Relaxed structures from a DFT study of interstitial H near the interface of HfO2/SiO2 on Si0.75Ge0.25(001) strained to Si

They can include metastable forms and reference structures, such as a clean host or a free molecule. Learned potentials proposed many of the starting structures, and made any amorphous part.

A periodic cell (Ge22H5Hf33O130Si100, charge -1), relaxed in r2SCAN:
290
Lattice="10.8885 0 0 0 10.8885 0 1.0626 -0.3853 38.1647" pbc="T T T"
O 8.304 8.112 0.163
Si 9.474 9.243 0.237
Si 1.579 1.733 0.336
O 2.826 2.749 0.28
Si 1.996 6.989 0.317
Si 4.046 9.349 0.315
Si 4.069 3.793 0.443
Si 7.19 6.951 0.386
Si 7.462 1.779 0.506
Si 9.109 3.535 0.513
Si 0.233 8.081 1.525
Ge 2.794 0.017 1.565
Si 8.482 0.021 1.65
Ge 5.569 8.13 1.647
Ge 8.262 5.354 1.747
Si 3.036 5.467 1.737
Si 5.681 2.688 1.755
Ge 10.915 2.701 1.782
Si 4.26 1.296 3.01
Ge 1.502 4.164 3.041
Si 9.775 6.746 2.983
Si 1.497 9.478 2.997
Ge 6.992 9.573 2.988
Si 9.729 1.256 3.203
Si 6.914 4.06 3.201
Si 4.309 6.788 3.16
Si 5.586 -0.025 4.425
Ge 2.896 2.694 4.391
Ge 8.376 8.123 4.369
Si 2.89 8.177 4.415
Si 8.337 2.682 4.48
Si 0.156 5.463 4.473
Si 0.229 10.804 4.49
Si 5.626 5.444 4.554
Si 1.558 1.327 5.835
Si 6.95 1.327 5.782
Si 4.229 4.067 5.811
Si 9.712 4.059 5.836
Si 1.537 6.813 5.778
Si 4.261 9.504 5.827
Si 9.715 9.482 5.798
Si 7.019 6.799 5.858
Si 2.939 0.011 7.202
Ge 8.333 -0.033 7.164
Ge 5.585 2.681 7.17
Si 11.079 2.694 7.2
Ge 2.879 5.445 7.187
Si 8.381 5.44 7.21
Ge 11.044 8.111 7.194
Si 5.635 8.152 7.21
Si 4.268 1.341 8.617
Si 9.711 1.334 8.556
Si 1.523 4.071 8.581
Ge 6.968 4.085 8.569
Si 4.29 6.778 8.578
Si 9.7 6.768 8.629
Ge 1.542 9.531 8.569
Si 6.987 9.504 8.593
Si 11.013 -0.032 9.94
Si 2.928 2.763 9.934
Si 5.668 -0.002 9.96
Ge 8.332 2.667 9.974
Si 5.606 5.431 9.977
Si 11.073 5.416 9.977
Ge 2.937 8.142 9.981
Si 8.339 8.153 9.973
Si 1.53 1.363 11.158
Si 9.677 4.08 11.308
Si 6.961 6.797 11.313
Si 4.348 9.531 11.31
Si 6.978 1.313 11.424
Si 4.287 4.08 11.391
Si 1.539 6.775 11.354
Si 9.673 9.512 11.382
Ge 2.937 0.076 12.534
Ge 11.033 2.628 12.568
Ge 8.311 5.443 12.716
Si 2.953 5.503 12.73
Si 11.075 8.15 12.708
Si 8.314 -0.053 12.824
Si 5.639 2.699 12.792
Ge 5.658 8.162 12.77
Ge 1.538 4.041 13.907
Si 1.624 9.566 13.902
Si 4.265 1.299 14.104
Si 9.746 1.289 14.09
Si 9.721 6.817 14.099
Si 6.962 4.073 14.186
Si 4.214 6.883 14.207
Ge 7.01 9.493 14.371
Si 0.524 0.149 15.324
Si 2.619 2.474 15.253
Si 8.691 2.941 15.342
Si 10.898 5.184 15.255
Si 3.237 8.739 15.378
Si 5.032 10.386 15.429
Si 5.817 5.732 15.467
Si 8.23 7.804 15.641
O 1.547 1.348 15.77
O 9.798 4.073 15.823
O 7.043 6.72 15.913
H 0.783 5.796 16.356
O 3.052 3.284 16.591
O 8.155 2.166 16.678
O 11.165 10.215 16.729
H 5.27 -0.073 16.837
O 2.453 8.617 16.848
O 5.081 5.387 16.881
O 8.884 8.057 17.13
Si 1.255 9.334 17.701
Si 2.577 3.357 18.136
O 6.46 3.54 18.052
Si 7.839 2.698 18.174
O 1.051 3.951 18.238
O 10.005 5.883 18.162
Si 5.295 4.637 18.289
Si 9.765 7.473 18.371
O 11.202 8.216 18.395
O 2.668 1.875 18.746
O 9.212 3.44 18.665
O 3.81 4.196 18.809
Si 10.486 4.467 18.817
O 1.94 10.24 18.852
O 7.417 1.481 19.122
O 5.934 5.572 19.445
Si 2.048 0.735 19.694
O 8.979 7.726 19.791
O 11.436 1.262 20.049
O 6.648 10.053 20.144
Si 7.511 0.529 20.412
O 10.721 4.727 20.381
O 9.11 0.252 20.589
O 2.913 0.552 21.037
Si 6.386 5.188 20.959
Si 10.368 1.027 21.216
O 7.827 4.521 21.214
Si 9.187 7.991 21.382
Hf 5.981 8.792 21.489
O 5.278 4.157 21.581
O 6.392 6.663 21.653
O 10.368 8.947 21.72
O 7.058 1.202 21.798
O 3.237 5.75 21.804
Hf 9.706 4.459 21.992
O 4.121 8.219 21.971
O 10.019 2.416 22.051
O 9.313 6.578 22.227
O 7.857 8.578 22.218
O 2.85 3.13 22.308
Si 3.879 4.36 22.333
O 1.529 7.679 22.307
O 11.013 0.271 22.496
Si 3.001 7.182 22.506
O 5.357 10.281 22.734
Hf 3.145 1.021 22.947
O 11.29 4.815 23.289
Hf 0.679 9.225 23.279
O 2.569 9.939 23.434
Hf 7.585 6.652 23.491
Hf 6.57 0.84 23.691
O 4.897 1.959 23.725
O 1.58 1.805 23.872
O 6.467 5.021 23.938
O 3.83 4.602 23.987
Hf 10.427 1.527 24.126
O 8.403 1.97 24.143
O 8.858 4.866 24.094
O 3.349 7.218 24.18
O 5.87 7.635 24.156
Hf 1.838 3.823 24.315
Hf 4.416 9.205 24.295
O 11.463 7.826 24.818
Hf 10.431 6.03 24.888
O 8.744 7.461 24.931
O 10.639 10.586 24.884
O 6.218 10.14 25.041
Hf 7.489 3.605 25.136
Hf 5.035 5.928 25.11
O 3.708 0.326 25.189
O 10.998 3.079 25.396
O 1.386 5.478 25.609
O 6.574 1.671 25.68
Hf 4.536 2.196 25.852
O 2.714 3.004 26.033
O 5.582 4.013 26.035
Hf 2.156 7.313 26.171
O 3.716 8.773 26.194
O 6.705 6.281 26.432
O 3.767 6.028 26.64
O 8.603 9.771 26.661
O 9.8 6.002 26.757
Hf 6.811 -0.259 26.909
Hf 8.306 7.593 26.932
Hf 10.521 10.416 26.947
O 1.459 0.773 26.986
O 8.002 3.771 27.01
O 1.285 9.119 27.028
O 9.924 1.454 27.146
Hf 3.01 10.465 27.085
Hf 0.936 2.713 27.305
O 4.702 0.87 27.462
O 6.515 8.8 27.708
Hf 6.517 4.929 28.01
O 1.958 6.908 28.221
O 9.975 7.951 28.168
O 7.276 1.142 28.3
O 10.386 3.924 28.33
O 2.233 3.797 28.446
Hf 8.881 2.502 28.503
O 4.903 3.682 28.534
Hf 3.391 5.465 28.635
O 8.017 6.199 28.675
Hf 9.95 5.856 28.909
O 5.234 6.393 28.984
O 10.609 10.338 29.012
Hf 0.827 8.515 29.145
O 2.76 9.747 29.051
Hf 5.59 1.889 29.275
O 0.891 1.87 29.463
O 7.315 3.509 29.485
Hf 5.792 8.322 29.552
O 5.435 10.484 29.759
O 3.708 1.507 29.948
Hf 2.335 2.955 30.324
O 11.068 6.926 30.257
O 9.258 1.886 30.388
O 2.932 5.096 30.511
O 7.398 8.215 30.547
Hf 10.868 0.491 30.74
Hf 3.668 10.4 30.688
O 9.538 4.668 30.875
O 11.725 9.354 31.043
O 4.441 8.505 31.053
O 5.856 2.47 31.24
Hf 7.896 3.265 31.505
O 1.893 0.852 31.717
O 1.055 3.701 31.769
Si 10.579 4.51 32.098
O 7.06 4.97 32.136
Si 7.706 8.413 32.126
O 3.479 3.301 32.164
Hf 11.161 7.865 32.323
O 9.858 0.122 32.442
O 2.403 7.191 32.386
O 9.169 7.847 32.391
Si 4.84 2.504 32.533
O 7.458 9.959 32.497
Hf 2.554 5.155 32.598
O 4.27 0.967 32.719
O 7.806 1.736 32.717
O 11.239 5.819 32.759
O 6.48 7.594 32.919
O 3.099 9.791 32.855
O 4.715 5.936 33.032
Si 8.38 0.287 33.092
Si 2.729 0.463 33.088
Hf 4.04 7.946 33.114
O 9.793 3.603 33.218
Si 6.371 5.923 33.214
O 5.525 3.163 33.771
O 11.225 8.735 34.107
O 2.083 0.925 34.444
O 2.413 5.219 34.543
O 7.289 5.831 34.567
O 8.18 0.171 34.707
Si 10.094 3.476 34.873
O 3.45 7.585 34.982
O 11.636 2.994 35.195
H 5.104 4.764 35.245
O 9.714 4.95 35.415
O 9.29 7.492 35.404
O 8.994 2.49 35.462
O 3.595 2.751 35.518
Si 5.217 3.31 35.501
Si 10.788 8.15 35.542
Si 2.119 2.116 35.575
Si 8.538 6.067 35.583
Si 2.462 6.429 35.606
Si 7.809 1.397 35.718
O 6.324 1.988 35.662
O 11.86 7 35.909
O 10.823 9.201 36.814
O 1.945 1.346 37.007
O 5.576 3.772 37.13
O 2.845 5.817 37.072
O 7.891 5.985 37.073
O 8.07 0.814 37.212
H 5.759 9.541 37.275
H 10.694 3.586 37.37
O 4.001 7.857 38.013

A periodic cell (Ge22H5Hf33O130Si100, charge +1), relaxed in HSE06:
290
Lattice="10.8885 0 0 0 10.8885 0 1.0626 -0.3853 38.1647" pbc="T T T"
O 2.92 2.776 0.017
O 8.311 8.103 0.114
Si 9.469 9.248 0.202
Si 1.652 1.761 0.333
Si 1.996 7.074 0.286
Si 4.091 9.389 0.287
Si 4.053 3.859 0.425
Si 7.202 6.965 0.419
Si 7.533 1.792 0.507
Si 9.161 3.564 0.507
Si 0.249 8.143 1.503
Si 8.53 0.033 1.646
Ge 2.857 0.062 1.551
Ge 5.599 8.184 1.647
Si 5.733 2.754 1.677
Ge 8.321 5.384 1.749
Si 3.038 5.552 1.699
Ge 0.103 2.756 1.764
Si 4.302 1.37 2.971
Ge 1.555 4.205 3.038
Si 9.824 6.795 2.97
Si 1.529 9.529 2.971
Ge 7.033 9.613 2.987
Si 4.355 6.822 3.143
Si 9.793 1.286 3.17
Si 6.946 4.106 3.175
Si 5.632 0.041 4.393
Ge 2.947 2.739 4.384
Si 8.377 2.709 4.434
Si 2.92 8.216 4.38
Ge 8.418 8.16 4.359
Si 0.275 -0.044 4.477
Si 0.204 5.52 4.456
Si 5.663 5.478 4.539
Si 1.598 1.367 5.817
Si 6.997 1.373 5.759
Si 4.273 4.111 5.803
Si 9.748 4.097 5.793
Si 7.057 6.837 5.839
Si 1.58 6.864 5.763
Si 9.757 9.523 5.78
Si 4.295 9.556 5.782
Ge 8.372 0.006 7.141
Si 2.979 0.049 7.176
Si 0.223 2.736 7.168
Ge 5.63 2.72 7.151
Ge 2.916 5.49 7.169
Si 8.422 5.475 7.179
Si 5.669 8.201 7.172
Ge 11.082 8.154 7.178
Si 9.749 1.375 8.53
Ge 7.011 4.125 8.548
Si 4.329 6.827 8.549
Ge 1.582 9.573 8.549
Si 4.306 1.376 8.591
Si 1.554 4.11 8.552
Si 9.736 6.802 8.603
Si 7.021 9.542 8.564
Si 5.703 0.033 9.933
Si 11.046 0.007 9.912
Si 2.96 2.801 9.899
Si 5.641 5.474 9.944
Si 11.107 5.451 9.949
Si 8.371 8.188 9.94
Ge 8.37 2.703 9.953
Ge 2.974 8.181 9.959
Si 1.563 1.402 11.125
Si 9.713 4.12 11.282
Si 1.571 6.81 11.325
Si 6.993 6.836 11.281
Si 9.704 9.548 11.348
Si 4.387 9.568 11.287
Si 7.009 1.345 11.397
Si 4.318 4.119 11.355
Ge 2.969 0.114 12.5
Ge 11.064 2.66 12.539
Si 2.989 5.541 12.697
Ge 8.341 5.482 12.684
Ge 5.694 8.195 12.745
Si 11.103 8.183 12.673
Si 8.344 -0.023 12.792
Si 5.667 2.735 12.755
Ge 1.572 4.079 13.871
Si 1.654 9.598 13.86
Si 4.295 1.335 14.07
Si 9.774 1.32 14.056
Si 6.99 4.108 14.145
Si 9.748 6.855 14.069
Si 4.247 6.916 14.18
Ge 7.043 9.525 14.343
Si 2.644 2.505 15.219
Si 10.919 5.213 15.216
Si 0.553 0.177 15.281
Si 8.711 2.971 15.305
Si 3.265 8.773 15.338
Si 5.85 5.76 15.439
Si 5.06 10.419 15.386
Si 8.259 7.835 15.621
O 1.573 1.376 15.712
O 9.815 4.103 15.767
O 7.071 6.752 15.869
H 0.791 5.817 16.328
O 8.168 2.204 16.64
O 3.057 3.305 16.565
O 11.199 10.246 16.683
H 5.3 -0.042 16.794
O 2.482 8.654 16.805
O 5.131 5.401 16.855
O 8.904 8.075 17.114
Si 1.283 9.366 17.659
O 6.47 3.539 18.046
Si 7.861 2.718 18.142
Si 2.588 3.387 18.108
O 1.069 3.987 18.223
O 10.045 5.918 18.153
Si 5.315 4.646 18.262
Si 9.798 7.505 18.351
O 11.227 8.257 18.358
O 9.223 3.48 18.623
O 2.667 1.912 18.732
O 3.826 4.221 18.771
Si 10.502 4.494 18.793
O 1.967 10.27 18.812
O 7.473 1.497 19.101
O 5.944 5.567 19.436
Si 2.055 0.759 19.66
O 9.025 7.747 19.784
O 11.438 1.259 20.029
O 6.659 10.077 20.118
Si 7.525 0.548 20.392
O 10.71 4.721 20.367
O 9.115 0.251 20.605
O 2.915 0.581 21.009
Si 6.368 5.185 20.952
Si 10.383 1.026 21.201
O 7.808 4.536 21.244
Si 9.19 7.984 21.38
Hf 5.988 8.794 21.434
O 5.262 4.162 21.584
O 6.356 6.656 21.656
O 7.055 1.214 21.778
O 3.235 5.765 21.824
O 10.341 8.949 21.78
O 10.024 2.409 22.046
Hf 9.7 4.461 21.971
O 4.147 8.233 22.052
O 9.309 6.572 22.227
O 7.835 8.55 22.186
O 2.834 3.155 22.319
Si 3.872 4.373 22.343
O 1.549 7.714 22.303
O 11.046 0.283 22.482
Si 3.006 7.192 22.527
O 5.415 10.252 22.723
Hf 3.117 1.042 22.914
O 11.262 4.808 23.3
Hf 0.693 9.242 23.282
O 2.59 9.967 23.436
Hf 7.56 6.628 23.471
Hf 6.566 0.849 23.664
O 4.873 1.931 23.718
O 1.574 1.827 23.875
O 3.829 4.598 24
O 6.454 5.004 23.984
Hf 10.425 1.549 24.09
O 8.84 4.863 24.099
O 8.393 1.984 24.153
O 3.333 7.208 24.201
O 5.867 7.6 24.206
Hf 1.83 3.836 24.321
Hf 4.437 9.189 24.269
O 11.449 7.834 24.813
Hf 10.411 6.037 24.871
O 8.71 7.437 24.931
O 10.632 10.62 24.886
O 6.206 10.154 25.042
Hf 5.026 5.916 25.143
O 3.698 0.336 25.23
Hf 7.488 3.606 25.165
O 10.989 3.067 25.408
O 1.359 5.487 25.606
O 6.557 1.677 25.674
Hf 4.52 2.192 25.847
O 2.697 3.014 26.044
O 5.572 4.009 26.095
Hf 2.141 7.319 26.157
O 3.694 8.774 26.174
O 6.682 6.272 26.488
O 3.738 6.026 26.665
O 8.601 9.766 26.666
O 9.773 5.998 26.754
Hf 6.822 -0.246 26.894
Hf 8.288 7.579 26.925
Hf 10.519 10.431 26.934
O 1.446 0.776 27.022
O 1.268 9.124 27.026
O 7.972 3.751 27.065
Hf 3.011 10.473 27.054
O 9.921 1.458 27.197
Hf 0.923 2.715 27.295
O 4.673 0.914 27.506
O 6.5 8.826 27.718
Hf 6.495 4.919 28.045
O 1.916 6.894 28.219
O 9.964 7.932 28.171
O 7.246 1.137 28.331
O 10.374 3.911 28.358
Hf 8.859 2.498 28.523
O 2.225 3.78 28.476
O 4.89 3.684 28.633
Hf 3.361 5.468 28.638
O 8.016 6.166 28.7
Hf 9.949 5.861 28.882
O 5.199 6.399 29.002
O 2.761 9.702 29.023
O 10.607 10.327 29.026
Hf 0.819 8.511 29.122
Hf 5.576 1.878 29.332
O 0.908 1.863 29.534
Hf 5.758 8.331 29.539
O 7.282 3.462 29.56
O 5.382 10.473 29.797
O 3.722 1.502 30.072
Hf 2.345 2.967 30.35
O 11.045 6.941 30.271
O 9.244 1.863 30.423
O 2.877 5.108 30.532
O 7.359 8.205 30.542
Hf 10.876 0.482 30.734
Hf 3.589 10.353 30.667
O 9.531 4.63 30.925
O 0.902 9.36 31.04
O 4.409 8.476 31.064
O 5.851 2.487 31.391
Hf 7.922 3.231 31.532
O 1.945 0.841 31.772
O 1.061 3.68 31.826
Si 10.578 4.483 32.13
Si 7.708 8.411 32.099
O 3.508 3.393 32.219
O 7.085 4.915 32.265
Hf 11.152 7.859 32.28
O 9.87 0.103 32.447
O 2.389 7.215 32.421
O 9.166 7.854 32.362
O 7.455 9.955 32.48
Si 4.824 2.597 32.641
Hf 2.499 5.188 32.596
O 7.803 1.717 32.804
O 11.234 5.805 32.771
O 6.524 7.585 32.942
O 3.229 9.846 32.873
Si 8.398 0.254 33.079
O 4.252 1.141 33.087
O 4.736 5.951 33.106
Hf 4.049 7.952 33.113
Si 2.748 0.476 33.15
Si 6.378 5.94 33.248
O 9.787 3.574 33.254
O 5.436 3.307 33.996
O 11.178 8.688 34.094
O 1.938 0.796 34.476
O 2.443 5.187 34.571
O 8.229 0.069 34.708
O 7.141 5.804 34.706
Si 9.983 3.426 34.899
O 3.413 7.602 34.978
O 11.505 2.878 35.264
O 8.79 2.5 35.448
O 9.245 7.445 35.424
O 3.486 2.564 35.528
Si 5.086 2.747 35.473
O 9.615 4.896 35.451
Si 10.754 8.112 35.524
Si 1.946 1.954 35.605
Si 8.476 6.046 35.627
Si 2.439 6.438 35.587
Si 7.818 1.232 35.733
O 6.197 1.605 35.741
O 11.819 6.954 35.893
H 6.074 4.601 36.589
O 5.45 3.873 36.77
O 10.806 9.184 36.775
O 1.901 1.257 37.061
O 2.869 5.866 37.059
O 7.814 5.937 37.125
O 8.12 0.765 37.236
H 5.806 9.566 37.241
H 10.69 3.623 37.348
O 4.035 7.909 37.987

A periodic cell (Ge22H5Hf33O130Si100, net moment 1 μB), relaxed in HSE06:
290
Lattice="10.8885 0 0 0 10.8885 0 1.0626 -0.3853 38.1647" pbc="T T T"
O 3.013 2.88 0.022
O 8.352 8.117 0.168
Si 9.515 9.251 0.237
Si 1.761 1.857 0.308
Si 2.068 7.028 0.321
Si 4.123 9.388 0.323
Si 7.233 6.968 0.413
Si 9.164 3.552 0.533
Si 7.516 1.798 0.557
Si 4.199 3.886 0.634
Si 0.292 8.113 1.52
Ge 2.894 0.097 1.554
Si 8.552 0.034 1.663
Ge 5.63 8.168 1.67
Ge 0.146 2.763 1.753
Ge 8.324 5.378 1.767
Si 3.062 5.516 1.806
Si 5.758 2.695 1.85
Si 9.837 6.78 2.991
Si 1.565 9.538 2.972
Ge 7.055 9.606 3.01
Si 4.325 1.317 3.066
Ge 1.538 4.214 3.096
Si 9.829 1.297 3.171
Si 6.988 4.105 3.244
Si 4.374 6.837 3.191
Ge 2.952 2.734 4.413
Si 2.943 8.233 4.413
Ge 8.437 8.152 4.38
Si 5.649 -0.011 4.459
Si 8.424 2.708 4.473
Si 0.188 5.511 4.509
Si 0.296 10.841 4.484
Si 5.682 5.483 4.579
Si 1.613 1.358 5.846
Si 7.022 1.362 5.778
Si 4.286 4.105 5.826
Si 1.593 6.863 5.779
Si 4.313 9.53 5.85
Si 9.778 9.52 5.794
Si 9.761 4.089 5.857
Si 7.077 6.835 5.876
Si 2.992 0.044 7.212
Ge 8.393 -0.001 7.164
Si 0.245 2.724 7.208
Ge 5.649 2.712 7.167
Ge 2.93 5.487 7.188
Si 8.428 5.468 7.223
Ge 0.21 8.151 7.198
Si 5.688 8.179 7.224
Si 4.324 1.375 8.616
Si 9.763 1.365 8.561
Si 1.575 4.106 8.58
Ge 7.014 4.117 8.579
Si 4.341 6.808 8.586
Si 9.752 6.801 8.629
Si 7.04 9.537 8.592
Ge 1.592 9.567 8.578
Si 11.058 -0.002 9.943
Si 2.979 2.797 9.927
Si 5.718 0.029 9.956
Ge 8.379 2.694 9.976
Si 11.122 5.446 9.972
Si 5.647 5.458 9.981
Ge 2.985 8.172 9.984
Si 8.387 8.184 9.967
Si 1.578 1.397 11.147
Si 9.724 4.114 11.3
Si 7.005 6.83 11.302
Si 4.399 9.563 11.305
Si 7.02 1.339 11.423
Si 4.328 4.108 11.391
Si 1.582 6.803 11.35
Si 9.716 9.54 11.378
Ge 2.983 0.108 12.522
Ge 11.074 2.655 12.556
Si 2.996 5.533 12.723
Ge 8.353 5.476 12.702
Si 11.114 8.174 12.699
Si 8.354 -0.03 12.817
Si 5.678 2.724 12.784
Ge 5.703 8.19 12.762
Ge 1.577 4.071 13.894
Si 1.666 9.592 13.88
Si 4.305 1.326 14.098
Si 9.784 1.316 14.075
Si 9.756 6.847 14.091
Si 7.001 4.105 14.163
Si 4.255 6.912 14.197
Ge 7.048 9.519 14.363
Si 2.648 2.495 15.237
Si 10.926 5.206 15.239
Si 0.561 0.17 15.297
Si 8.72 2.968 15.319
Si 3.273 8.765 15.358
Si 5.068 10.409 15.414
Si 5.857 5.754 15.451
Si 8.26 7.828 15.633
O 1.58 1.366 15.74
O 9.824 4.096 15.796
O 7.076 6.744 15.898
H 0.8 5.81 16.351
O 8.165 2.2 16.65
O 3.058 3.3 16.583
O 11.2 10.233 16.697
H 5.308 -0.057 16.823
O 2.485 8.639 16.824
O 5.126 5.389 16.862
O 8.908 8.078 17.124
Si 1.284 9.353 17.671
Si 2.582 3.382 18.122
O 6.46 3.529 18.063
Si 7.853 2.71 18.15
O 1.061 3.979 18.235
O 10.036 5.912 18.161
Si 5.307 4.639 18.27
Si 9.795 7.499 18.359
O 11.228 8.245 18.374
O 9.213 3.473 18.638
O 2.662 1.907 18.745
O 3.818 4.219 18.786
Si 10.493 4.487 18.802
O 1.965 10.261 18.822
O 7.465 1.481 19.098
O 5.938 5.568 19.437
Si 2.047 0.751 19.668
O 9.014 7.746 19.785
O 11.428 1.249 20.03
O 6.647 10.064 20.116
Si 7.514 0.534 20.39
O 10.702 4.72 20.374
O 9.105 0.243 20.605
O 2.905 0.571 21.016
Si 6.359 5.183 20.953
Si 10.371 1.021 21.202
O 7.797 4.526 21.239
Si 9.175 7.983 21.38
Hf 5.971 8.787 21.438
O 5.248 4.16 21.578
O 6.35 6.654 21.652
O 7.041 1.205 21.771
O 3.217 5.759 21.816
O 10.328 8.945 21.779
O 10.013 2.405 22.043
Hf 9.686 4.456 21.976
O 4.125 8.225 22.025
O 9.291 6.568 22.22
O 7.823 8.551 22.187
O 2.82 3.148 22.312
Si 3.857 4.368 22.335
O 1.529 7.703 22.303
O 11.032 0.277 22.482
Si 2.989 7.188 22.519
O 5.39 10.25 22.717
Hf 3.103 1.032 22.921
O 11.252 4.811 23.294
Hf 0.676 9.234 23.286
O 2.572 9.954 23.428
Hf 7.551 6.632 23.473
Hf 6.552 0.842 23.658
O 4.86 1.93 23.704
O 1.558 1.823 23.87
O 3.814 4.596 23.99
O 6.442 5.007 23.963
Hf 10.411 1.54 24.095
O 8.38 1.975 24.139
O 8.828 4.862 24.092
O 3.324 7.209 24.191
O 5.853 7.606 24.19
Hf 1.815 3.833 24.314
Hf 4.417 9.19 24.27
O 11.439 7.828 24.816
Hf 10.401 6.032 24.875
O 8.708 7.439 24.924
O 10.621 10.609 24.879
O 6.195 10.149 25.03
Hf 7.47 3.602 25.147
Hf 5.013 5.915 25.13
O 3.681 0.328 25.209
O 10.974 3.072 25.395
O 1.352 5.483 25.602
O 6.542 1.674 25.656
Hf 4.504 2.189 25.826
O 2.684 3.007 26.031
O 5.558 4.005 26.065
Hf 2.131 7.314 26.164
O 3.682 8.775 26.174
O 6.676 6.27 26.461
O 3.733 6.027 26.656
O 8.592 9.762 26.653
O 9.765 5.998 26.752
Hf 6.81 -0.257 26.883
Hf 8.282 7.577 26.921
Hf 10.508 10.428 26.936
O 1.435 0.775 27.003
O 7.964 3.757 27.035
O 1.258 9.122 27.026
Hf 2.991 10.467 27.063
O 9.905 1.458 27.166
Hf 0.905 2.713 27.289
O 4.662 0.902 27.472
O 6.497 8.814 27.701
Hf 6.487 4.923 28.027
O 1.919 6.902 28.218
O 9.951 7.929 28.17
O 7.238 1.14 28.296
O 10.356 3.914 28.339
Hf 8.848 2.498 28.505
O 2.203 3.788 28.455
O 4.872 3.695 28.589
Hf 3.358 5.466 28.64
O 7.996 6.185 28.686
Hf 9.929 5.856 28.892
O 5.199 6.401 28.994
O 2.73 9.723 29.039
O 10.583 10.327 29.012
Hf 11.683 8.508 29.133
Hf 5.554 1.878 29.272
O 0.858 1.862 29.501
O 7.277 3.483 29.513
Hf 5.779 8.33 29.537
O 5.385 10.473 29.752
O 3.687 1.501 30.002
Hf 2.304 2.955 30.321
O 11.037 6.922 30.263
O 9.211 1.862 30.4
O 2.868 5.097 30.52
O 7.389 8.259 30.534
Hf 10.832 0.478 30.739
Hf 3.613 10.372 30.665
O 9.52 4.633 30.904
O 4.425 8.491 31.044
O 11.701 9.346 31.042
O 5.834 2.434 31.278
Hf 7.887 3.24 31.507
O 1.875 0.822 31.731
O 1.039 3.673 31.805
Si 10.56 4.479 32.119
Si 7.704 8.432 32.107
O 3.471 3.337 32.153
O 7.058 4.932 32.192
Hf 11.145 7.846 32.306
O 2.399 7.175 32.388
O 9.159 7.865 32.382
O 9.835 0.137 32.469
Si 4.787 2.503 32.515
O 7.442 9.965 32.52
Hf 2.5 5.156 32.595
O 7.768 1.737 32.768
O 11.231 5.791 32.765
O 3.125 9.781 32.826
O 4.204 1.019 32.868
O 6.491 7.594 32.892
Si 8.361 0.289 33.112
Si 2.677 0.419 33.104
O 4.743 5.933 33.11
Hf 4.052 7.929 33.087
O 9.77 3.577 33.239
Si 6.395 5.942 33.228
O 5.462 3.189 33.795
O 11.238 8.671 34.113
O 1.919 0.757 34.451
O 2.45 5.224 34.567
O 7.259 5.858 34.609
O 8.146 0.155 34.736
Si 10.008 3.444 34.891
O 3.438 7.627 34.963
O 11.528 2.878 35.22
O 3.477 2.559 35.334
Si 5.074 2.912 35.35
O 9.682 4.925 35.429
O 9.309 7.465 35.424
O 8.83 2.528 35.46
Si 1.978 1.957 35.553
Si 8.525 6.064 35.615
Si 2.481 6.466 35.596
Si 10.804 8.125 35.559
Si 7.773 1.338 35.772
O 6.199 1.813 35.779
O 11.881 6.983 35.963
O 5.279 4.245 36.231
H 4.497 4.785 36.419
O 10.844 9.199 36.806
O 2 1.321 37.038
O 2.992 5.859 37.038
O 7.899 5.992 37.108
O 8.069 0.837 37.269
H 5.835 9.547 37.266
H 10.67 3.606 37.361
O 4.065 7.902 38.037
